Relaxed structures: TiN(001) on La2SiO5(−101) (X1 oxyorthosilicate structure)

The metal film is strained to fit the substrate, and the learned potential PET-MAD placed it. DFT then relaxed the substrate's upper half and the film's two nearest planes, with the rest of the film rigid.

The substrate's slab alone (32 La, 80 O and 16 Si atoms), relaxed in r2SCAN+rVV10:
128
Lattice="-9.7047 7.4629 0 -9.7047 -7.4629 0 0 0 31.0307" pbc="T T F"
O -10.854 0.616 5.5
O -1.15 0.617 5.5
O -14.303 -3.569 5.761
O -14.304 3.894 5.761
O -7.136 -4.725 5.928
O -7.136 2.738 5.928
O -12.169 -1.864 6.047
O -2.465 -1.864 6.047
O -16.858 -0.92 6.165
O -7.154 -0.92 6.165
La -8.573 -6.558 6.425
La -12.216 -4.778 6.361
La -8.573 0.905 6.425
La -12.216 2.685 6.361
Si -11.403 -0.537 6.542
Si -1.699 -0.537 6.542
Si -15.403 3.066 6.633
Si -5.698 3.067 6.633
La -14.547 -1.312 6.825
La -4.842 -1.312 6.825
La -8.412 -2.763 6.858
La -8.412 4.7 6.858
O -9.968 -4.585 7.126
O -9.968 2.878 7.126
O -14.626 1.775 7.206
O -4.922 1.775 7.206
O -10.046 -0.945 7.402
O -10.046 6.517 7.402
O -12.476 0.322 7.454
O -2.771 0.322 7.454
O -6.142 -3.252 7.765
O -6.142 4.211 7.765
O -12.368 -4.26 8.635
O -12.368 3.203 8.635
O -8.469 -6.477 8.927
O -15.762 -0.319 8.937
O -6.057 -0.319 8.937
O -8.469 0.986 8.927
O -13.64 -1.86 9.116
O -3.936 -1.86 9.116
O -8.627 -2.799 9.195
O -8.627 4.664 9.195
La -13.679 1.092 9.443
La -3.975 1.091 9.443
La -10.063 -4.665 9.576
La -10.063 2.798 9.576
Si -12.899 -3.145 9.734
Si -12.899 4.317 9.734
Si -16.83 0.577 9.789
Si -7.126 0.577 9.789
La -9.979 -0.925 9.946
La -9.979 6.537 9.946
La -16.055 -2.574 10.086
La -6.351 -2.574 10.086
O -11.371 0.945 10.34
O -1.666 0.945 10.34
O -16.083 1.868 10.385
O -6.379 1.868 10.385
O -13.946 -4.008 10.637
O -11.535 -2.76 10.556
O -13.946 3.455 10.637
O -11.535 4.703 10.556
O -17.392 -0.508 10.897
O -7.688 -0.508 10.897
O -13.778 0.491 11.831
O -4.103 0.459 11.818
O -7.571 -3.48 12.085
O -7.569 4.009 12.098
O -9.979 -4.727 12.158
O -9.983 2.778 12.183
O -15.141 -1.854 12.332
O -5.432 -1.901 12.344
O -10.145 -0.962 12.372
O -10.14 6.518 12.384
La -15.148 2.575 12.635
La -5.473 2.555 12.631
La -11.509 0.916 12.789
La -1.847 0.919 12.764
Si -14.369 -0.58 12.934
Si -4.689 -0.604 12.934
Si -8.616 -4.349 12.983
Si -8.62 3.162 13.011
La -11.452 -2.813 13.144
La -11.449 4.667 13.153
La -17.534 -1.068 13.268
La -7.84 -1.128 13.286
O -12.911 -4.674 13.508
O -12.861 2.789 13.541
O -7.867 -5.634 13.595
O -7.895 1.868 13.627
O -13.038 -1.004 13.806
O -3.353 -1.007 13.811
O -15.432 0.329 13.781
O -5.765 0.302 13.767
O -9.152 -3.244 14.086
O -9.141 4.285 14.107
O -5.687 3.256 14.947
O -5.635 -4.242 14.955
O -9.061 -0.398 15.237
O -18.73 -0.281 15.303
O -1.78 0.948 15.286
O -11.449 0.922 15.361
O -6.889 -1.829 15.513
O -16.58 -1.745 15.499
O -11.558 -2.917 15.58
O -11.522 4.601 15.622
La -13.128 -4.706 15.848
La -16.627 1.283 15.89
La -7.001 1.309 15.9
La -13.07 2.75 15.875
Si -6.09 -3.103 16.091
Si -6.127 4.405 16.072
Si -10.129 -6.867 16.169
Si -10.095 0.444 16.198
La -12.933 -0.933 16.301
La -3.248 -0.898 16.301
La -9.307 -2.806 16.371
La -9.295 4.88 16.375
O -9.403 -5.504 16.633
O -14.348 0.908 16.557
O -4.669 0.913 16.554
O -9.28 1.718 16.745
O -4.654 -2.758 16.791
O -14.397 -2.748 16.791
O -7.249 3.6 16.934
O -7.164 -3.958 16.967
O -10.665 -0.715 17.22
O -0.966 -0.541 17.231

The substrate's slab alone (32 La, 80 O and 16 Si atoms), relaxed in r2SCAN+rVV10:
128
Lattice="-9.7047 7.4629 0 -9.7047 -7.4629 0 0 0 31.0307" pbc="T T F"
O -10.854 0.616 5.5
O -1.15 0.617 5.5
O -14.303 -3.569 5.761
O -14.304 3.894 5.761
O -7.136 -4.725 5.928
O -7.136 2.738 5.928
O -12.169 -1.864 6.047
O -2.465 -1.864 6.047
O -16.858 -0.92 6.165
O -7.154 -0.92 6.165
La -8.573 -6.558 6.425
La -12.216 -4.778 6.361
La -8.573 0.905 6.425
La -12.216 2.685 6.361
Si -11.403 -0.537 6.542
Si -1.699 -0.537 6.542
Si -15.403 3.066 6.633
Si -5.698 3.067 6.633
La -14.547 -1.312 6.825
La -4.842 -1.312 6.825
La -8.412 -2.763 6.858
La -8.412 4.7 6.858
O -9.968 -4.585 7.126
O -9.968 2.878 7.126
O -14.626 1.775 7.206
O -4.922 1.775 7.206
O -10.046 -0.945 7.402
O -10.046 6.517 7.402
O -12.476 0.322 7.454
O -2.771 0.322 7.454
O -6.142 -3.252 7.765
O -6.142 4.211 7.765
O -12.368 -4.26 8.635
O -12.368 3.203 8.635
O -8.469 -6.477 8.927
O -15.762 -0.319 8.937
O -6.057 -0.319 8.937
O -8.469 0.986 8.927
O -13.64 -1.86 9.116
O -3.936 -1.86 9.116
O -8.627 -2.799 9.195
O -8.627 4.664 9.195
La -13.679 1.092 9.443
La -3.975 1.091 9.443
La -10.063 -4.665 9.576
La -10.063 2.798 9.576
Si -12.899 -3.145 9.734
Si -12.899 4.317 9.734
Si -16.83 0.577 9.789
Si -7.126 0.577 9.789
La -9.979 -0.925 9.946
La -9.979 6.537 9.946
La -16.055 -2.574 10.086
La -6.351 -2.574 10.086
O -11.371 0.945 10.34
O -1.666 0.945 10.34
O -16.083 1.868 10.385
O -6.379 1.868 10.385
O -13.946 -4.008 10.637
O -11.535 -2.76 10.556
O -13.946 3.455 10.637
O -11.535 4.703 10.556
O -17.392 -0.508 10.897
O -7.688 -0.508 10.897
O -13.794 0.476 11.825
O -4.089 0.476 11.825
O -7.572 -3.466 12.092
O -7.572 3.997 12.092
O -9.983 -4.705 12.17
O -9.983 2.757 12.17
O -15.14 -1.877 12.337
O -5.435 -1.877 12.337
O -10.145 -0.952 12.378
O -10.145 6.51 12.378
La -15.164 2.565 12.633
La -5.459 2.565 12.633
La -11.531 0.919 12.777
La -1.827 0.919 12.777
Si -14.383 -0.591 12.933
Si -4.678 -0.591 12.933
Si -8.62 -4.325 12.997
Si -8.62 3.138 12.997
La -11.453 -2.803 13.149
La -11.453 4.66 13.149
La -17.542 -1.097 13.277
La -7.837 -1.097 13.277
O -12.889 -4.671 13.524
O -12.889 2.792 13.524
O -7.882 -5.614 13.611
O -7.882 1.849 13.611
O -13.049 -1.005 13.808
O -3.344 -1.005 13.808
O -15.453 0.315 13.773
O -5.749 0.316 13.773
O -9.149 -3.211 14.097
O -9.149 4.252 14.097
O -5.667 -4.219 14.95
O -5.667 3.244 14.95
O -18.752 -0.34 15.27
O -9.047 -0.341 15.27
O -11.472 0.939 15.321
O -1.767 0.939 15.321
O -16.592 -1.782 15.511
O -6.887 -1.782 15.511
O -11.543 -2.887 15.602
O -11.543 4.576 15.602
La -13.104 -4.707 15.861
La -16.675 1.304 15.895
La -6.971 1.304 15.895
La -13.104 2.756 15.861
Si -6.112 -3.075 16.082
Si -6.112 4.388 16.082
Si -10.115 -6.938 16.181
Si -10.115 0.525 16.181
La -12.947 -0.91 16.301
La -3.242 -0.91 16.301
La -9.305 -2.693 16.372
La -9.305 4.769 16.372
O -14.366 0.915 16.554
O -4.661 0.915 16.554
O -9.342 -5.615 16.677
O -9.342 1.848 16.677
O -14.38 -2.747 16.789
O -4.676 -2.747 16.789
O -7.208 -3.906 16.953
O -7.208 3.557 16.953
O -10.67 -0.621 17.226
O -0.965 -0.621 17.226

The strained film alone (64 N and 64 Ti atoms), relaxed in r2SCAN+rVV10:
128
Lattice="-9.7047 7.4629 0 -9.7047 -7.4629 0 0 0 31.0307" pbc="T T F"
N -9.242 -6.16 19.418
N -11.668 -4.295 19.418
N -7.422 -3.828 19.418
N -14.094 -2.429 19.418
N -9.848 -1.962 19.418
N -5.603 -1.496 19.418
N -1.357 -1.029 19.418
N -16.52 -0.563 19.418
N -12.275 -0.097 19.418
N -8.029 0.37 19.418
N -3.783 0.836 19.418
N -14.701 1.769 19.418
N -10.455 2.235 19.418
N -6.209 2.702 19.418
N -12.881 4.101 19.418
N -8.635 4.568 19.418
Ti -9.545 -4.061 19.569
Ti -5.299 -3.595 19.569
Ti -11.971 -2.196 19.569
Ti -7.725 -1.729 19.569
Ti -3.48 -1.263 19.569
Ti -14.397 -0.33 19.569
Ti -10.152 0.137 19.569
Ti -5.906 0.603 19.569
Ti -1.66 1.069 19.569
Ti -16.824 1.536 19.569
Ti -12.578 2.002 19.569
Ti -8.332 2.469 19.569
Ti -4.086 2.935 19.569
Ti -10.758 4.334 19.569
Ti -6.512 4.801 19.569
Ti -8.938 6.667 19.569
Ti -9.242 -6.16 21.568
Ti -11.668 -4.294 21.568
N -9.545 -4.061 21.552
Ti -7.422 -3.828 21.568
N -5.299 -3.595 21.552
Ti -14.094 -2.429 21.568
N -11.971 -2.196 21.552
Ti -9.848 -1.962 21.568
N -7.725 -1.729 21.552
Ti -5.602 -1.496 21.568
N -3.48 -1.263 21.552
Ti -1.357 -1.029 21.568
Ti -16.52 -0.563 21.568
N -14.397 -0.33 21.552
Ti -12.274 -0.097 21.568
N -10.152 0.137 21.552
Ti -8.029 0.37 21.568
N -5.906 0.603 21.552
Ti -3.783 0.836 21.568
N -1.66 1.069 21.552
N -16.824 1.536 21.552
Ti -14.701 1.769 21.568
N -12.578 2.002 21.552
Ti -10.455 2.236 21.568
N -8.332 2.469 21.552
Ti -6.209 2.702 21.568
N -4.086 2.935 21.552
Ti -12.881 4.101 21.568
N -10.758 4.335 21.552
Ti -8.635 4.568 21.568
N -6.512 4.801 21.552
N -8.938 6.667 21.552
N -9.242 -6.16 23.674
N -11.669 -4.295 23.674
Ti -9.546 -4.062 23.674
N -7.423 -3.828 23.674
Ti -5.3 -3.595 23.674
N -14.095 -2.429 23.674
Ti -11.972 -2.196 23.674
N -9.849 -1.963 23.674
Ti -7.726 -1.729 23.674
N -5.603 -1.496 23.674
Ti -3.48 -1.263 23.674
N -1.357 -1.03 23.674
N -16.521 -0.563 23.674
Ti -14.398 -0.33 23.674
N -12.275 -0.097 23.674
Ti -10.152 0.136 23.674
N -8.029 0.37 23.674
Ti -5.906 0.603 23.674
N -3.784 0.836 23.674
Ti -1.661 1.069 23.674
Ti -16.824 1.536 23.674
N -14.701 1.769 23.674
Ti -12.578 2.002 23.674
N -10.456 2.235 23.674
Ti -8.333 2.469 23.674
N -6.21 2.702 23.674
Ti -4.087 2.935 23.674
N -12.882 4.101 23.674
Ti -10.759 4.334 23.674
N -8.636 4.568 23.674
Ti -6.513 4.801 23.674
Ti -8.939 6.666 23.674
Ti -9.242 -6.16 25.787
Ti -11.669 -4.295 25.787
N -9.546 -4.062 25.787
Ti -7.423 -3.828 25.787
N -5.3 -3.595 25.787
Ti -14.095 -2.429 25.787
N -11.972 -2.196 25.787
Ti -9.849 -1.963 25.787
N -7.726 -1.729 25.787
Ti -5.603 -1.496 25.787
N -3.48 -1.263 25.787
Ti -1.357 -1.03 25.787
Ti -16.521 -0.563 25.787
N -14.398 -0.33 25.787
Ti -12.275 -0.097 25.787
N -10.152 0.136 25.787
Ti -8.029 0.37 25.787
N -5.906 0.603 25.787
Ti -3.784 0.836 25.787
N -1.661 1.069 25.787
N -16.824 1.536 25.787
Ti -14.701 1.769 25.787
N -12.578 2.002 25.787
Ti -10.456 2.235 25.787
N -8.333 2.469 25.787
Ti -6.21 2.702 25.787
N -4.087 2.935 25.787
Ti -12.882 4.101 25.787
N -10.759 4.334 25.787
Ti -8.636 4.568 25.787
N -6.513 4.801 25.787
N -8.939 6.666 25.787
